Relaxed structures from a DFT study of interstitial H near the interface of amorphous HfO2 on amorphous InGaZnO4

They can include metastable forms and reference structures, such as a clean host or a free molecule. Learned potentials proposed many of the starting structures, and made any amorphous part.

A periodic cell (Ga20HHf40In20O160Zn20, charge -1), relaxed in r2SCAN:
261
Lattice="11 0 0 0 11 0 0 0 26.3517" pbc="T T T"
O 7.839 1.028 0.048
O 6.027 8.371 0.106
In 1.7 9.289 0.243
O 5.148 0.058 0.449
O 4.347 5.683 0.431
Ga 0.826 4.335 0.711
O 3.416 8.243 0.671
In 9.487 2.156 0.905
O 10.314 5.567 0.852
Zn 5.218 2 1.006
O 0.199 7.927 1.123
O 7.583 9.775 1.535
Zn 6.952 7.5 1.616
O 7.147 5.425 1.712
In 4.815 9.56 1.834
O 0.715 10.275 1.836
In 1.841 1.035 1.911
In 9.662 9.563 1.874
O 0.72 2.839 1.968
O 1.805 5.37 1.969
Zn 7.254 0.589 2.106
O 3.627 2.146 2.173
Ga 8.968 5.513 2.232
In 3.626 6.577 2.217
O 6.619 2.413 2.329
O 8.769 7.464 2.292
Ga 0.648 6.778 2.505
O 9.249 0.822 2.634
O 9.197 3.657 2.626
O 5.332 7.746 2.792
O 3.17 10.451 2.812
Zn 2.919 3.762 2.888
Zn 6.19 4.183 2.956
O 1.984 7.828 3.152
O 4.478 4.873 3.438
O 5.809 10.857 3.405
O 10.428 5.933 3.631
Ga 1.591 9.622 3.58
Zn 4.198 0.944 3.712
In 0.073 3.842 3.78
Zn 8.163 2.455 3.885
O 10.334 9.282 3.933
O 1.19 0.633 4.073
O 7.637 6.004 4.541
In 9.108 7.607 4.54
In 10.171 0.364 4.619
O 1.96 4.005 4.572
In 5.771 7.191 4.768
Ga 6.799 10.391 4.862
O 6.739 3.305 4.982
O 3.664 6.79 4.98
O 7.277 8.667 4.982
O 8.142 0.694 5.218
O 10.113 2.65 5.166
O 3.719 1.774 5.377
O 2.092 9.482 5.421
In 3.656 4.75 5.537
Ga 7.247 4.815 5.899
In 2.007 0.643 6.076
Zn 5.422 2.175 6.062
Ga 2.994 8.039 6.102
O 5.949 0.113 6.343
O 5.618 5.584 6.372
O 9.899 7.552 6.5
O 10.962 10.78 6.528
O 4.747 8.51 6.701
Zn 0.351 8.85 6.815
Ga 10.594 3.101 6.9
Ga 7.748 0.996 7.09
O 0.066 4.815 7.366
O 8.338 4.902 7.385
O 1.812 7.512 7.389
O 0.992 1.988 7.53
Ga 4.848 10.171 7.497
O 3.206 4.397 7.595
Ga 9.733 6.13 7.612
O 6.477 2.278 7.69
Zn 5.645 7.051 7.695
O 9.201 2.198 7.779
O 3.127 10.811 7.753
Zn 1.722 5.693 7.988
O 8.501 10.63 8.067
In 10.423 0.487 8.516
O 7.272 7.306 8.685
Zn 2.21 2.736 8.759
In 7.812 3.491 8.934
O 0.557 9.557 8.869
Ga 4.359 4.599 9.137
O 5.751 10.43 9.062
O 4.559 6.492 9.198
In 7.602 9.235 9.282
Ga 2.339 10.046 9.267
Zn 5.492 1.409 9.413
O 10.305 6.634 9.37
O 4.009 2.764 9.548
O 2.381 5.561 9.938
O 6.134 4.532 9.98
O 3.647 8.942 9.955
Ga 10.913 8.311 10.097
O 7.126 2.017 10.299
O 2.046 0.339 10.473
O 9.974 0.973 10.523
O 9.111 3.936 10.546
In 6.361 6.621 10.54
Ga 3.18 7.208 10.492
O 1.391 2.852 10.579
O 9.285 8.969 10.66
Ga 9.672 5.652 10.822
O 1.409 7.913 11.13
O 6.475 8.769 11.109
Ga 4.912 9.88 11.076
Ga 1.647 4.504 11.24
In 8.103 0.507 11.323
O 4.977 0.72 11.285
In 3.209 1.835 11.438
Zn 0.498 0.403 11.588
Zn 6.599 3.225 11.729
O 8.194 6.349 11.657
O 4.518 6.734 11.838
O 0.061 5.115 11.956
O 3.209 3.993 12.225
In 9.755 3.045 12.361
In 8.572 8.372 12.583
O 0.159 9.844 12.679
O 4.249 9.407 12.767
O 7.83 2.061 12.911
Ga 4.365 5.238 12.857
Ga 1.025 8.253 13.006
O 6.05 4.441 13.107
O 8.062 10.433 13.107
O 10.792 1.501 13.226
O 2.671 1.028 13.315
O 10.367 7.371 13.39
H 2.143 3.946 13.487
O 1.986 6.612 13.497
Zn 5.507 8.215 13.464
Zn 7.731 5.674 13.638
O 1.238 3.771 13.843
O 7.178 7.52 13.835
O 9.425 4.459 13.95
Zn 10.055 10.668 13.953
Hf 0.185 5.649 14.15
Zn 3.289 10.283 14.12
Hf 1.394 1.822 14.586
Hf 7.335 0.915 14.656
O 4.21 5.479 14.71
O 1.833 8.799 14.753
O 5.581 2.209 15.099
Hf 2.955 7.088 15.296
O 4.673 8.184 15.321
Hf 5.614 4.189 15.388
O 0.53 0.182 15.545
O 8.839 10.809 15.484
O 7.332 5.077 15.558
O 8.355 2.291 15.745
O 5.976 10.782 15.742
O 2.825 2.556 15.888
O 1.607 5.613 15.869
O 10.142 5.95 15.903
O 0.024 2.678 15.985
O 3.208 10.75 16.011
Hf 9.145 4.19 16.174
Hf 4.457 1.213 16.548
Hf 9.898 1.086 16.628
Hf 1.262 9.659 16.735
Hf 5.802 8.98 16.786
O 7.478 7.987 16.94
O 10.743 8.209 17.138
O 2.358 7.82 17.164
O 5.367 4.271 17.336
Hf 1.7 3.31 17.494
Hf 0.53 6.357 17.455
O 10.825 4.296 17.655
O 8.251 4.597 17.928
O 5.04 7.371 17.922
O 10.418 10.551 17.881
O 5.801 1.444 18.049
Hf 6.698 6.073 18.186
Hf 8.989 8.722 18.161
O 9.256 1.943 18.342
O 3.417 2.253 18.289
O 2.208 10.244 18.349
O 5.036 9.9 18.505
O 2.05 5.109 18.567
O 7.892 10.361 18.577
O 0.971 1.95 18.694
Hf 3.49 8.473 19.027
Hf 5.168 3.189 19.158
O 8.06 7.157 19.226
Hf 9.769 3.755 19.315
O 10.53 6.092 19.326
Hf 9.615 0.39 19.686
Hf 2.505 0.814 19.702
O 5.782 5.267 19.719
O 1.608 7.748 19.702
Hf 6.256 0.223 19.758
O 9.919 8.888 20
O 6.789 2.479 20.173
O 4.508 1.238 20.382
Hf 1.336 5.743 20.387
O 8.56 4.754 20.523
O 0.461 0.135 20.63
O 2.948 9.896 20.62
O 0.364 4.013 20.727
O 4.212 7.562 20.663
O 9.631 2.187 20.793
O 4.112 3.797 20.794
O 8.047 0.149 20.942
Hf 9.212 6.659 20.931
Hf 0.735 9.091 21.064
O 2.22 1.973 21.394
O 5.934 9.884 21.441
Hf 4.626 5.687 21.606
Hf 7.498 3.506 21.754
O 0.116 6.992 21.763
Hf 0.332 2.225 21.892
O 7.862 7.798 21.871
O 2.501 5.9 21.995
Hf 4.08 2.304 22.328
O 6.47 5.169 22.29
Hf 4.136 9.192 22.265
Hf 7.851 9.747 22.412
O 2.035 8.657 22.611
O 10.03 9.523 22.573
O 3.98 0.192 22.839
O 6.112 2.392 22.871
O 8.915 5.599 22.851
O 5.047 7.351 23.091
O 4.108 4.263 23.215
O 8.658 2.875 23.291
O 0.559 0.793 23.453
O 0.36 3.383 23.523
Hf 1.488 6.933 23.471
Hf 7.207 6.691 23.567
O 8.473 0.079 24.014
O 7.204 8.732 24.121
O 3.218 2.093 24.293
Hf 9.635 4.408 24.378
Hf 10.352 10.393 24.389
O 3.924 9.235 24.508
O 6.077 0.282 24.553
Hf 7.249 1.981 24.603
O 0.05 6 24.607
O 2.916 6.312 24.704
Hf 4.079 0.213 24.872
O 5.857 5.805 24.888
O 0.571 8.601 24.89
Hf 1.154 2.035 25.009
Hf 3.959 4.322 25.184
O 8.453 6.321 25.245
Hf 4.55 7.391 25.33
O 8.183 3.593 25.641
O 5.526 3.028 25.715
Hf 7.222 10.007 25.798
O 10.745 0.781 25.918
O 10.698 3.313 25.918
Hf 10.113 7.256 25.885
O 9.256 9.227 25.913
O 2.209 3.676 25.996
O 2.334 0.363 26.099
Zn 6.796 4.815 26.279

A periodic cell (Ga20HHf40In20O160Zn20, charge -1), relaxed in r2SCAN:
261
Lattice="11 0 0 0 11 0 0 0 26.3517" pbc="T T T"
O 7.872 1.038 0.047
O 6.044 8.377 0.099
In 1.71 9.293 0.259
O 4.356 5.69 0.433
O 5.157 0.07 0.456
Ga 0.831 4.328 0.719
O 3.43 8.25 0.669
In 9.528 2.142 0.922
O 10.32 5.562 0.853
Zn 5.207 2.012 1.014
O 0.208 7.928 1.121
O 7.59 9.784 1.528
Zn 6.951 7.488 1.611
O 7.154 5.421 1.696
In 4.818 9.566 1.833
O 0.712 10.282 1.836
In 1.842 1.033 1.925
In 9.665 9.567 1.868
O 0.698 2.826 1.972
O 1.81 5.361 1.975
Zn 7.251 0.602 2.079
O 3.621 2.144 2.189
Ga 8.969 5.508 2.235
In 3.624 6.582 2.221
O 6.617 2.427 2.328
O 8.775 7.465 2.268
Ga 0.647 6.77 2.5
O 9.249 0.82 2.635
O 9.197 3.653 2.648
O 5.335 7.75 2.789
O 3.163 10.435 2.826
Zn 2.931 3.764 2.911
Zn 6.183 4.204 2.952
O 1.979 7.832 3.133
O 4.476 4.888 3.445
O 5.806 10.869 3.386
O 10.427 5.931 3.629
Ga 1.572 9.614 3.597
Zn 4.178 0.923 3.727
In 0.071 3.838 3.804
Zn 8.125 2.453 3.869
O 10.326 9.291 3.924
O 1.187 0.617 4.09
O 7.631 6.016 4.496
In 9.097 7.617 4.513
In 10.159 0.374 4.623
O 1.962 4.009 4.579
In 5.746 7.224 4.779
Ga 6.797 10.403 4.84
O 6.719 3.316 4.983
O 3.626 6.81 4.967
O 7.273 8.681 4.967
O 8.123 0.719 5.2
O 10.161 2.631 5.207
O 3.679 1.743 5.383
O 2.019 9.44 5.451
In 3.636 4.788 5.562
Ga 7.24 4.844 5.863
Zn 5.369 2.2 6.046
In 1.966 0.651 6.113
Ga 2.95 8.011 6.138
O 5.931 0.11 6.319
O 5.619 5.627 6.325
O 9.901 7.557 6.461
O 10.926 10.782 6.539
O 4.722 8.487 6.693
Zn 0.35 8.846 6.81
Ga 10.587 3.078 6.957
Ga 7.701 1.01 7.07
O 0.052 4.799 7.394
O 8.315 4.932 7.359
O 1.792 7.478 7.453
Ga 4.837 10.158 7.462
O 3.24 4.495 7.592
Ga 9.745 6.132 7.561
O 0.942 1.954 7.664
O 6.405 2.274 7.672
Zn 5.525 6.992 7.728
O 3.105 10.754 7.716
O 9.137 2.201 7.773
O 8.431 10.623 8.044
Zn 1.71 5.63 8.074
In 10.335 0.454 8.52
O 7.168 7.3 8.691
In 7.707 3.521 8.877
O 0.552 9.586 8.905
O 5.686 10.415 9.056
Zn 1.983 2.284 9.21
Ga 4.155 4.542 9.26
O 4.456 6.476 9.252
O 10.267 6.7 9.308
In 7.541 9.223 9.266
Ga 2.347 10.026 9.256
Zn 5.44 1.394 9.401
O 3.883 2.67 9.591
O 6.016 4.502 10.009
O 3.589 8.918 10.023
O 2.385 5.371 10.129
Ga 10.895 8.334 10.12
O 7.088 2.026 10.248
O 2.145 0.477 10.332
O 9.967 1.03 10.536
O 9.024 3.972 10.464
In 6.282 6.597 10.531
Ga 3.115 7.143 10.534
O 9.26 9.028 10.628
Ga 9.596 5.685 10.698
O 1.267 2.725 11.029
O 6.447 8.752 11.129
Ga 4.877 9.838 11.106
O 1.377 7.859 11.158
In 8.061 0.523 11.284
O 5.103 0.656 11.352
Zn 0.6 0.615 11.559
In 3.4 1.796 11.606
Ga 1.709 4.383 11.635
O 8.153 6.389 11.592
Zn 6.625 3.264 11.692
O 10.979 5.167 11.821
O 4.483 6.738 11.902
In 9.764 3.046 12.221
O 3.47 3.881 12.175
In 8.456 8.423 12.51
O 0.356 10.003 12.626
O 4.166 9.406 12.792
O 7.848 2.086 12.858
Ga 4.447 5.204 12.879
Ga 1.063 8.365 13.025
O 6.146 4.462 13.131
O 8.111 10.473 13.088
O 10.767 1.592 13.271
O 10.319 7.546 13.271
O 2.678 1.038 13.394
Zn 5.452 8.2 13.433
Zn 7.705 5.713 13.598
O 1.902 6.67 13.64
O 1.247 4.02 13.729
O 7.139 7.541 13.819
O 9.334 4.511 13.869
Hf 0.02 5.74 13.861
Zn 10.141 10.727 13.864
Zn 3.277 10.333 14.192
Hf 1.399 2.127 14.47
Hf 7.428 0.963 14.634
O 4.292 5.531 14.709
O 1.866 8.863 14.797
O 5.669 2.252 15.086
H 1.942 4.81 15.284
Hf 3.036 7.143 15.333
O 4.695 8.228 15.319
Hf 5.704 4.23 15.389
O 8.978 10.877 15.421
O 0.711 0.327 15.582
O 7.399 5.162 15.6
O 8.459 2.354 15.717
O 6.103 10.819 15.735
O 10.459 5.904 15.805
O 2.874 2.578 15.881
O 0.089 2.799 15.961
Hf 9.241 4.235 16.124
O 2.044 5.323 16.117
O 3.399 10.693 16.11
Hf 4.522 1.261 16.532
Hf 10.028 1.135 16.584
Hf 1.267 9.716 16.731
Hf 5.834 9.047 16.788
O 7.496 8.021 16.931
O 10.778 8.185 17.142
O 2.348 7.751 17.154
O 5.435 4.273 17.335
Hf 1.805 3.34 17.526
Hf 0.614 6.357 17.516
O 10.906 4.324 17.69
O 10.473 10.555 17.824
O 8.349 4.627 17.887
O 5.06 7.38 17.887
O 5.845 1.448 18.053
Hf 6.731 6.088 18.147
Hf 9.027 8.724 18.147
O 9.314 1.934 18.31
O 3.478 2.276 18.299
O 2.241 10.212 18.361
O 5.107 9.882 18.554
O 7.939 10.37 18.56
O 1.022 1.935 18.664
O 2.11 5.127 18.669
Hf 3.533 8.469 19.039
Hf 5.231 3.204 19.17
O 8.095 7.167 19.21
Hf 9.795 3.728 19.285
O 10.579 6.168 19.306
Hf 9.661 0.376 19.657
Hf 2.546 0.814 19.696
O 5.825 5.287 19.695
O 1.653 7.755 19.718
Hf 6.299 0.225 19.762
O 9.957 8.953 19.978
O 6.85 2.504 20.178
O 4.558 1.249 20.389
Hf 1.351 5.753 20.439
O 8.592 4.753 20.484
O 0.514 0.143 20.618
O 3 9.906 20.623
O 0.362 4.03 20.73
O 4.256 7.573 20.668
O 9.681 2.167 20.767
O 4.166 3.808 20.799
O 8.093 0.144 20.927
Hf 9.23 6.646 20.916
Hf 0.769 9.107 21.06
O 2.256 1.991 21.378
O 5.976 9.894 21.458
Hf 4.65 5.696 21.604
Hf 7.546 3.538 21.766
O 0.123 7.007 21.773
Hf 0.364 2.224 21.885
O 7.909 7.795 21.871
O 2.533 5.924 22.021
Hf 4.116 2.313 22.33
O 6.489 5.187 22.28
Hf 4.171 9.208 22.273
Hf 7.893 9.751 22.403
O 2.062 8.676 22.611
O 10.068 9.534 22.569
O 4.012 0.207 22.844
O 8.917 5.554 22.826
O 6.152 2.415 22.874
O 5.073 7.36 23.098
O 4.13 4.27 23.218
O 8.713 2.85 23.274
O 0.588 0.796 23.447
O 0.397 3.385 23.521
Hf 1.504 6.963 23.49
Hf 7.223 6.697 23.568
O 8.497 0.084 24.009
O 7.231 8.74 24.112
O 3.24 2.102 24.297
Hf 9.661 4.404 24.368
Hf 10.38 10.397 24.387
O 3.95 9.245 24.507
O 6.099 0.292 24.563
Hf 7.294 1.974 24.589
O 0.063 6.005 24.601
O 2.926 6.324 24.713
Hf 4.098 0.222 24.881
O 5.873 5.812 24.89
O 0.593 8.603 24.892
Hf 1.177 2.039 25.007
Hf 3.967 4.327 25.187
O 8.474 6.332 25.221
Hf 4.567 7.395 25.332
O 8.187 3.607 25.6
O 5.531 3.043 25.732
Hf 7.243 10.008 25.793
O 10.771 0.78 25.913
O 10.707 3.309 25.915
Hf 10.124 7.255 25.885
O 9.276 9.232 25.907
O 2.219 3.676 26.005
O 2.353 0.365 26.104
Zn 6.786 4.787 26.276

A periodic cell (Ga20HHf40In20O160Zn20, charge +1), relaxed in HSE06:
261
Lattice="11 0 0 0 11 0 0 0 26.3517" pbc="T T T"
O 7.931 1.078 0.081
O 6.085 8.415 0.114
In 1.747 9.321 0.257
O 4.378 5.737 0.431
O 5.22 0.082 0.471
Ga 0.879 4.332 0.711
O 3.466 8.29 0.664
O 10.385 5.587 0.82
In 9.599 2.124 0.946
Zn 5.254 2.021 1.012
O 0.23 7.951 1.116
O 7.692 9.796 1.523
Zn 6.995 7.489 1.594
O 7.202 5.423 1.691
In 4.867 9.576 1.825
In 1.897 1.034 1.912
In 9.721 9.507 1.883
O 0.755 10.284 1.862
O 0.77 2.835 1.977
O 1.857 5.373 1.961
Zn 7.302 0.599 2.1
O 3.656 2.149 2.187
Ga 9.028 5.508 2.191
In 3.662 6.61 2.203
O 8.802 7.443 2.31
O 6.615 2.405 2.405
Ga 0.686 6.772 2.474
O 9.254 3.669 2.616
O 9.269 0.882 2.702
O 5.378 7.754 2.772
O 3.22 10.457 2.81
Zn 2.962 3.78 2.869
Zn 6.235 4.207 2.935
O 2.018 7.833 3.107
O 4.523 4.885 3.442
O 5.873 10.832 3.413
O 10.484 5.923 3.608
Ga 1.653 9.623 3.559
Zn 4.27 0.947 3.697
In 0.114 3.842 3.783
Zn 8.2 2.463 3.883
O 10.313 9.269 3.938
O 1.21 0.627 4.087
In 9.131 7.575 4.536
In 10.195 0.342 4.615
O 2.002 4.024 4.553
O 7.682 5.978 4.553
In 5.823 7.186 4.731
O 3.714 6.854 4.914
Ga 6.849 10.37 4.875
O 7.305 8.642 4.987
O 6.801 3.278 5.056
O 10.16 2.666 5.176
O 8.188 0.65 5.274
O 3.77 1.713 5.384
O 2.079 9.46 5.395
In 3.662 4.847 5.486
Ga 7.271 4.817 5.924
In 2.03 0.634 6.051
Zn 5.455 2.156 6.075
Ga 3.012 8.045 6.077
O 5.648 5.63 6.3
O 5.988 0.083 6.357
O 9.897 7.479 6.5
O 10.96 10.725 6.513
O 4.748 8.502 6.698
Zn 0.364 8.779 6.773
Ga 10.611 3.061 6.922
Ga 7.739 0.968 7.115
O 1.822 7.44 7.315
O 0.044 4.769 7.432
O 8.313 4.88 7.447
O 0.997 1.94 7.507
O 3.308 4.51 7.488
Ga 4.851 10.159 7.477
Ga 9.728 6.09 7.649
O 6.476 2.24 7.735
Zn 5.557 7.01 7.69
O 3.109 10.718 7.663
O 9.206 2.167 7.793
Zn 1.744 5.614 7.967
O 8.442 10.611 8.134
In 10.401 0.38 8.454
O 7.169 7.319 8.684
O 0.529 9.479 8.837
In 7.827 3.433 8.972
Zn 2.015 2.269 9.061
Ga 4.259 4.553 9.127
O 5.696 10.418 9.069
O 4.506 6.45 9.216
Ga 2.303 10.003 9.193
In 7.515 9.216 9.303
O 10.16 6.617 9.421
Zn 5.506 1.427 9.463
O 3.914 2.744 9.513
O 6.101 4.48 9.939
O 3.571 8.915 9.929
O 2.36 5.467 9.962
Ga 10.821 8.311 10.102
O 2.085 0.505 10.159
O 7.193 1.922 10.324
O 10.152 0.878 10.428
In 6.284 6.591 10.496
Ga 3.114 7.168 10.471
O 9.193 9 10.635
O 1.284 2.814 10.803
O 8.917 3.923 10.773
Ga 9.541 5.647 10.897
Ga 4.835 9.902 11.019
O 1.341 7.851 11.055
O 6.382 8.772 11.103
O 4.94 0.729 11.274
In 8.401 0.664 11.394
Ga 1.621 4.489 11.355
In 3.294 1.935 11.468
Zn 0.703 0.558 11.628
O 8.058 6.422 11.648
Zn 6.842 3.349 11.719
O 4.474 6.712 11.833
O 10.998 5.162 11.954
O 3.202 3.969 12.243
O 0.201 9.879 12.519
In 8.481 8.403 12.58
In 9.911 3.2 12.669
O 4.093 9.436 12.669
O 7.938 2.129 12.945
Ga 4.349 5.205 12.861
Ga 0.952 8.28 12.922
O 2.365 0.956 13.005
O 8.12 10.489 13.042
O 6.009 4.411 13.135
O 10.732 1.466 13.341
O 10.283 7.453 13.327
Zn 5.371 8.205 13.27
O 1.884 6.701 13.466
Zn 7.488 5.769 13.698
O 7.058 7.647 13.876
Zn 10.145 10.624 13.934
O 0.786 3.734 13.955
O 9.182 4.702 13.951
Zn 3.153 10.379 14.001
Hf 0.135 5.673 14.142
Hf 7.443 1.004 14.64
Hf 1.496 1.865 14.584
O 4.155 5.57 14.674
O 1.817 8.902 14.772
Hf 2.872 7.172 15.235
O 4.583 8.223 15.16
O 5.761 2.165 15.334
H 2.616 4.176 15.3
O 0.454 0.047 15.436
O 3.12 0.619 15.536
Hf 5.331 4.114 15.513
O 8.83 10.87 15.495
O 2.978 3.337 15.64
O 6.091 10.667 15.588
O 8.636 2.413 15.677
O 7.047 5.129 15.662
O 1.557 5.682 15.791
O 10.08 6.018 15.898
Hf 8.893 4.401 16.133
O 0.624 2.265 16.373
Hf 5.869 8.811 16.516
Hf 9.979 1.108 16.613
Hf 4.756 0.81 16.71
Hf 1.078 9.609 16.75
O 7.557 7.902 16.973
O 2.298 7.842 17.134
O 10.666 8.182 17.212
O 5.273 4.327 17.446
Hf 0.475 6.313 17.417
O 10.803 4.247 17.507
Hf 1.811 3.317 17.617
O 4.8 10.004 17.809
O 5.081 7.42 17.853
O 10.406 10.554 17.872
O 8.208 4.636 17.966
O 3.495 2.129 18.124
O 6.002 1.481 18.174
Hf 6.697 6.088 18.209
Hf 8.936 8.734 18.245
O 2.201 10.36 18.184
O 9.362 1.917 18.365
O 2.013 5.175 18.538
O 7.89 10.391 18.737
Hf 3.487 8.539 18.913
O 1.097 2.214 19.059
Hf 5.227 3.2 19.203
Hf 9.904 3.737 19.292
O 10.556 6.082 19.302
O 8.058 7.17 19.302
Hf 9.727 0.398 19.725
Hf 2.598 0.843 19.694
O 1.64 7.845 19.694
O 5.813 5.285 19.762
Hf 6.495 0.452 19.954
O 9.917 8.959 20.037
O 6.87 2.546 20.288
O 4.597 1.328 20.367
Hf 1.378 5.835 20.382
O 3.214 9.964 20.448
O 8.635 4.71 20.469
O 0.591 0.095 20.59
O 4.263 7.603 20.56
O 9.796 2.201 20.776
O 4.111 3.829 20.778
O 0.401 4.141 20.812
Hf 9.243 6.59 20.928
O 8.215 0.269 21.085
Hf 0.703 9.096 21.088
O 6.081 9.941 21.402
O 2.336 1.924 21.461
Hf 4.664 5.745 21.573
O 0.145 7.024 21.748
Hf 0.462 2.311 21.883
Hf 7.613 3.626 21.853
O 7.996 7.79 21.931
O 2.558 5.973 21.977
Hf 4.235 9.223 22.181
Hf 4.161 2.352 22.349
O 6.492 5.232 22.295
Hf 7.962 9.745 22.44
O 2.127 8.714 22.523
O 10.117 9.538 22.604
O 4.111 0.209 22.821
O 8.897 5.475 22.813
O 6.207 2.466 22.922
O 5.106 7.4 23.027
O 4.148 4.295 23.211
O 8.781 2.847 23.313
O 0.598 0.842 23.457
Hf 1.574 7.003 23.458
O 0.465 3.417 23.552
Hf 7.243 6.715 23.572
O 8.54 0.072 24.06
O 7.234 8.768 24.118
O 3.289 2.091 24.302
Hf 9.719 4.41 24.388
Hf 10.434 10.434 24.413
O 0.113 6.043 24.54
O 3.983 9.253 24.475
O 6.152 0.329 24.593
Hf 7.347 2.005 24.613
O 2.977 6.364 24.693
Hf 4.155 0.216 24.857
O 5.89 5.868 24.894
O 0.669 8.638 24.885
Hf 1.234 2.051 25.006
Hf 4.002 4.377 25.18
O 8.541 6.37 25.189
Hf 4.599 7.452 25.331
O 8.219 3.655 25.593
O 5.56 3.104 25.767
Hf 10.192 7.28 25.839
Hf 7.306 10.037 25.801
O 10.743 3.3 25.936
O 9.336 9.231 25.896
O 10.846 0.781 25.951
O 2.262 3.702 25.992
O 2.412 0.36 26.113
Zn 6.801 4.802 26.266
